Relaxed surfaces of YIr3 (R-3m)

Miller indices refer to the conventional cell with roughly a = 5.3 Å, c = 26.2 Å. A slab's termination, or an adsorbate's site, needn't be the most stable one. Unless it was free, the lattice is the bulk crystal's, which may come from another functional.

A (0001) slab with N added as an adsorbate (18 Ir, 1 N and 6 Y atoms), relaxed in RPBE with the first 15 atoms held:
25
Lattice="5.3356 0 0 0 9.2416 0 0 0 24.1216" pbc="T T F"
Ir 0 0.004 6.488
Y 2.668 1.472 7.166
Y 0 6.189 7.254
Ir 0 1.559 8.621
Ir 1.337 8.451 8.637
Ir 3.998 8.451 8.637
Ir 1.341 3.853 8.663
Ir 3.995 3.853 8.663
Ir 2.668 6.15 8.67
Ir 0 0 10.831
Y 2.668 1.54 10.811
Ir 0 3.081 10.791
Ir 2.668 4.621 10.831
Y 0 6.161 10.811
Ir 2.668 7.701 10.791
Ir 0 1.517 13.005
Ir 1.337 3.872 12.985
Ir 3.999 3.872 12.985
Ir 2.668 6.172 12.951
Ir 1.346 8.478 12.964
Ir 3.99 8.478 12.964
Y 0 6.138 14.387
Y 2.668 1.631 14.487
Ir 0 3.1 15.183
N 0 3.1 16.873

A (0001) slab with N added as an adsorbate (18 Ir, 1 N and 6 Y atoms), relaxed in RPBE with the first 15 atoms held:
25
Lattice="5.3356 0 0 0 9.2416 0 0 0 24.1216" pbc="T T F"
Ir 0 0.004 6.488
Y 2.668 1.472 7.166
Y 0 6.189 7.254
Ir 0 1.559 8.621
Ir 1.337 8.451 8.637
Ir 3.998 8.451 8.637
Ir 1.341 3.853 8.663
Ir 3.995 3.853 8.663
Ir 2.668 6.15 8.67
Ir 0 0 10.831
Y 2.668 1.54 10.811
Ir 0 3.081 10.791
Ir 2.668 4.621 10.831
Y 0 6.161 10.811
Ir 2.668 7.701 10.791
Ir 0.018 1.521 12.976
Ir 1.335 3.867 12.966
Ir 3.999 3.855 12.993
Ir 2.685 6.17 12.954
Ir 1.354 8.473 12.966
Ir 4.01 8.459 12.964
Y 0.01 6.116 14.387
Y 2.72 1.593 14.608
Ir 0.136 3.029 15.15
N 1.191 2.367 16.354

A (0001) slab with O added as an adsorbate (18 Ir, 1 O and 6 Y atoms), relaxed in RPBE with the first 15 atoms held:
25
Lattice="5.3356 0 0 0 9.2416 0 0 0 24.1216" pbc="T T F"
Ir 0 0.004 6.488
Y 2.668 1.472 7.166
Y 0 6.189 7.254
Ir 0 1.559 8.621
Ir 1.337 8.451 8.637
Ir 3.998 8.451 8.637
Ir 1.341 3.853 8.663
Ir 3.995 3.853 8.663
Ir 2.668 6.15 8.67
Ir 0 0 10.831
Y 2.668 1.54 10.811
Ir 0 3.081 10.791
Ir 2.668 4.621 10.831
Y 0 6.161 10.811
Ir 2.668 7.701 10.791
Ir 0.005 1.525 12.992
Ir 1.328 3.882 12.971
Ir 4.011 3.862 12.988
Ir 2.681 6.169 12.959
Ir 1.354 8.469 12.959
Ir 4.014 8.459 12.958
Y 5.331 6.087 14.379
Y 2.755 1.616 14.643
Ir 0.242 2.98 15.133
O 1.451 2.257 16.349

A (0001) slab with O added as an adsorbate (18 Ir, 1 O and 6 Y atoms), relaxed in RPBE with the first 15 atoms held:
25
Lattice="5.3356 0 0 0 9.2416 0 0 0 24.1216" pbc="T T F"
Ir 0 0.004 6.488
Y 2.668 1.472 7.166
Y 0 6.189 7.254
Ir 0 1.559 8.621
Ir 1.337 8.451 8.637
Ir 3.998 8.451 8.637
Ir 1.341 3.853 8.663
Ir 3.995 3.853 8.663
Ir 2.668 6.15 8.67
Ir 0 0 10.831
Y 2.668 1.54 10.811
Ir 0 3.081 10.791
Ir 2.668 4.621 10.831
Y 0 6.161 10.811
Ir 2.668 7.701 10.791
Ir 5.335 1.533 13.029
Ir 1.33 3.867 12.992
Ir 4.004 3.866 12.991
Ir 2.667 6.172 12.955
Ir 1.343 8.484 12.96
Ir 3.992 8.484 12.96
Y 5.335 6.11 14.385
Y 2.667 1.641 14.482
Ir 5.334 3.092 15.185
O 5.328 3.023 16.94

A (0001) slab (18 Ir and 6 Y atoms), relaxed in RPBE with the first 15 atoms held:
24
Lattice="5.3356 0 0 0 9.2416 0 0 0 24.1216" pbc="T T F"
Ir 0 0.004 6.488
Y 2.668 1.472 7.166
Y 0 6.189 7.254
Ir 0 1.559 8.621
Ir 1.337 8.451 8.637
Ir 3.998 8.451 8.637
Ir 1.341 3.853 8.663
Ir 3.995 3.853 8.663
Ir 2.668 6.15 8.67
Ir 0 0 10.831
Y 2.668 1.54 10.811
Ir 0 3.081 10.791
Ir 2.668 4.621 10.831
Y 0 6.161 10.811
Ir 2.668 7.701 10.791
Ir 5.333 1.52 13.006
Ir 1.336 3.869 12.984
Ir 3.996 3.866 12.983
Ir 2.666 6.171 12.952
Ir 1.337 8.465 12.959
Ir 3.995 8.467 12.957
Y 5.33 6.127 14.368
Y 2.666 1.602 14.459
Ir 0.004 3.072 15.135
